Relaxed structures: I4/mmm In(001) on Fd-3m LaNi2(100)

5 cells of In(001) on 2 of LaNi2(100), with [2-10] along [001]; the film is strained by −1.6% and −1.6% in the plane and +3.7% along its normal. The learned potential PET-MAD placed the film on the substrate, for up to three pairs of terminations. DFT then relaxed up to 6 Å on each side of the interface, with the rest of the substrate held and the rest of the film rigid, and the same atoms of each slab alone.

The interface (In25La14Ni28), relaxed in r2SCAN+rVV10:
67
Lattice="5.1454 5.1454 0 -5.1454 5.1454 0 0 0 38.4" pbc="T T F"
La -2.591 2.595 6.956
La 2.554 2.595 6.956
Ni -2.612 5.153 7.427
Ni 2.533 5.153 7.427
La -0.001 0.013 9.26
Ni -2.569 3.792 9.345
Ni 2.577 3.792 9.345
La -0.001 5.158 9.26
Ni -2.571 6.503 9.343
Ni 2.575 6.503 9.343
Ni -1.202 2.573 10.929
Ni 1.204 2.573 10.93
Ni -1.202 7.718 10.929
Ni 1.204 7.719 10.93
La -2.576 5.143 11.714
La 2.569 5.143 11.714
Ni -0.001 1.255 12.645
Ni 0 3.892 12.648
Ni -0.001 6.4 12.645
Ni 0 9.038 12.648
La -2.573 2.573 13.539
La 2.573 2.573 13.539
Ni -3.884 5.133 14.477
Ni -1.247 5.137 14.485
Ni 1.246 5.162 14.481
Ni 3.898 5.165 14.482
La -0.026 2.58 15.414
La 0.031 7.746 15.411
Ni -2.554 6.433 16.122
Ni -2.542 3.845 16.219
Ni 2.575 3.978 16.172
Ni 2.556 6.345 16.269
Ni 1.341 2.688 17.792
La -4.591 5.158 17.779
La -0.502 5.212 17.768
Ni -1.394 7.827 17.822
Ni -1.369 2.454 17.967
Ni 1.393 7.599 18.003
La 2.53 4.868 19.258
Ni 0.146 2.462 19.775
Ni -0.118 8.176 19.769
In -2.493 6.734 20.034
La -2.306 3.252 20.672
In 0.079 0.108 21.146
In 0.061 6.236 21.41
In 0.966 3.188 22.102
In 2.731 5.662 22.818
In -2.749 5.654 23.174
In 1.189 8.089 23.979
In -0.087 4.921 24.389
In -1.776 8.338 24.452
In -0.201 1.587 24.591
In 1.845 2.417 27.03
In -1.243 3.447 27.03
In -4.33 4.476 27.03
In 2.874 5.505 27.03
In -0.213 6.534 27.03
In -0.216 1.38 29.433
In 0.813 4.468 29.433
In -2.274 5.497 29.433
In 1.842 7.555 29.433
In -1.245 8.584 29.433
In 1.842 2.412 31.846
In -1.245 3.441 31.846
In -4.332 4.47 31.846
In 2.872 5.499 31.846
In -0.216 6.528 31.846

The strained slab of I4/mmm In(001) alone (In25), relaxed in r2SCAN+rVV10:
25
Lattice="5.1454 5.1454 0 -5.1454 5.1454 0 0 0 23.04" pbc="T T F"
In 1.779 2.51 6.416
In -1.309 3.539 6.416
In -4.396 4.568 6.416
In 2.808 5.597 6.416
In -0.279 6.626 6.416
In -0.279 1.48 8.921
In 0.75 4.567 8.921
In -2.338 5.596 8.921
In 1.779 7.655 8.921
In -1.308 8.684 8.921
In 1.784 2.514 11.519
In -1.304 3.543 11.519
In -4.391 4.572 11.519
In 2.813 5.601 11.519
In -0.275 6.63 11.519
In -0.277 1.477 13.922
In 0.752 4.564 13.922
In -2.335 5.593 13.922
In 1.781 7.651 13.922
In -1.306 8.68 13.922
In 1.781 2.508 16.335
In -1.306 3.537 16.335
In -4.393 4.566 16.335
In 2.81 5.595 16.335
In -0.277 6.625 16.335

The interface (In25La14Ni28), relaxed in r2SCAN+rVV10:
67
Lattice="5.1454 5.1454 0 -5.1454 5.1454 0 0 0 38.4" pbc="T T F"
La -2.575 5.134 7.486
La 2.571 5.134 7.486
Ni 0 1.243 8.575
Ni 0 3.894 8.581
Ni 0 6.389 8.575
Ni 0 9.039 8.581
La -2.572 7.708 9.348
La 2.573 7.708 9.348
Ni -3.808 5.142 10.239
Ni -1.34 5.142 10.241
Ni 1.337 5.142 10.239
Ni 3.805 5.142 10.241
La 0.002 2.573 11.182
La 0.002 7.718 11.182
Ni -2.572 3.853 12.067
Ni 2.574 3.853 12.067
Ni -2.572 6.437 12.068
Ni 2.574 6.437 12.068
La 0 0 12.969
La 0 5.145 12.969
Ni -1.286 2.573 13.879
Ni 1.286 2.573 13.879
Ni -1.286 7.718 13.879
Ni 1.286 7.718 13.879
La -2.587 5.142 14.779
La 2.586 5.137 14.777
Ni -0.005 1.325 15.689
Ni -0.002 3.845 15.683
Ni -0.001 6.449 15.694
Ni -0.008 8.963 15.677
La -2.555 7.706 16.674
La 2.534 7.712 16.667
Ni 3.965 5.118 17.442
Ni -1.303 5.179 17.43
Ni 1.294 5.164 17.434
Ni -3.964 5.125 17.454
La -0.001 3.062 18.783
La -0.016 7.34 18.976
Ni 2.734 6.309 19.146
Ni -2.729 3.907 19.185
Ni 2.738 3.894 19.187
Ni -2.734 6.319 19.196
In -0.011 0.097 19.975
In 1.39 5.135 21.122
In -1.488 5.111 21.199
In -2.213 2.363 21.36
In 2.385 2.502 21.445
In 0.195 8.861 22.567
In 0.639 1.369 23.53
In -0.19 6.177 23.833
In 2.684 4.715 23.865
In -1.771 3.399 24.028
In -0.542 1.058 26.384
In 0.487 4.145 26.384
In -2.6 5.174 26.384
In 1.517 7.233 26.384
In -1.571 8.262 26.384
In 1.514 2.079 28.787
In -1.573 3.108 28.787
In 2.543 5.166 28.787
In -0.544 6.196 28.787
In 0.485 9.283 28.787
In -0.544 1.053 31.2
In 0.485 4.14 31.2
In -2.602 5.169 31.2
In 1.514 7.227 31.2
In -1.573 8.256 31.2

The interface (In25La14Ni28), relaxed in r2SCAN+rVV10:
67
Lattice="5.1454 5.1454 0 -5.1454 5.1454 0 0 0 38.4" pbc="T T F"
Ni 0.003 1.285 7.489
La -2.573 2.581 7.53
La 2.572 2.581 7.53
Ni 0.002 3.863 7.492
Ni 0.003 6.431 7.489
Ni 0.002 9.008 7.492
Ni -3.778 5.147 9.015
Ni -1.365 5.145 9.017
Ni 1.368 5.147 9.015
Ni 3.78 5.145 9.017
La 0.001 2.571 9.821
La 0.001 7.716 9.821
Ni -2.572 3.825 10.74
Ni 2.573 3.825 10.74
Ni -2.571 6.466 10.742
Ni 2.575 6.466 10.742
La -5.144 5.143 11.631
La 0.002 5.143 11.631
Ni -1.286 2.573 12.553
Ni 1.286 2.573 12.553
Ni -1.286 7.718 12.553
Ni 1.286 7.718 12.553
La -2.573 5.145 13.463
La 2.573 5.145 13.463
Ni -0.002 1.302 14.36
Ni -0.004 3.847 14.36
Ni -0.001 6.449 14.356
Ni -0.004 8.99 14.357
La -2.551 2.574 15.278
La 2.555 2.572 15.286
Ni 1.205 5.137 16.144
Ni -3.94 5.162 16.144
Ni 3.943 5.139 16.159
Ni -1.195 5.153 16.161
La -0.001 7.729 17.264
La -0.015 2.574 17.351
Ni -2.584 3.991 17.777
Ni 2.547 3.976 17.806
Ni -2.58 6.322 17.8
Ni 2.556 6.309 17.781
La 4.986 5.114 19.499
La -0.104 5.189 19.506
In 2.456 2.574 19.943
In 2.401 7.728 19.878
In -0.256 2.573 21.691
In -2.692 5.058 21.796
In -0.084 7.739 21.823
In 2.451 5.29 21.862
In 2.273 2.604 23.486
In -0.153 5.148 23.617
In 5.062 5.162 23.628
In 2.471 7.74 24.074
In 2.525 2.575 26.372
In -0.563 3.605 26.372
In -3.65 4.634 26.372
In 3.554 5.663 26.372
In 0.466 6.692 26.372
In 0.464 1.538 28.775
In 1.493 4.626 28.775
In -1.594 5.655 28.775
In 2.522 7.713 28.775
In -0.565 8.742 28.775
In 2.522 2.57 31.189
In -0.565 3.599 31.189
In -3.652 4.628 31.189
In 3.551 5.657 31.189
In 0.464 6.686 31.189
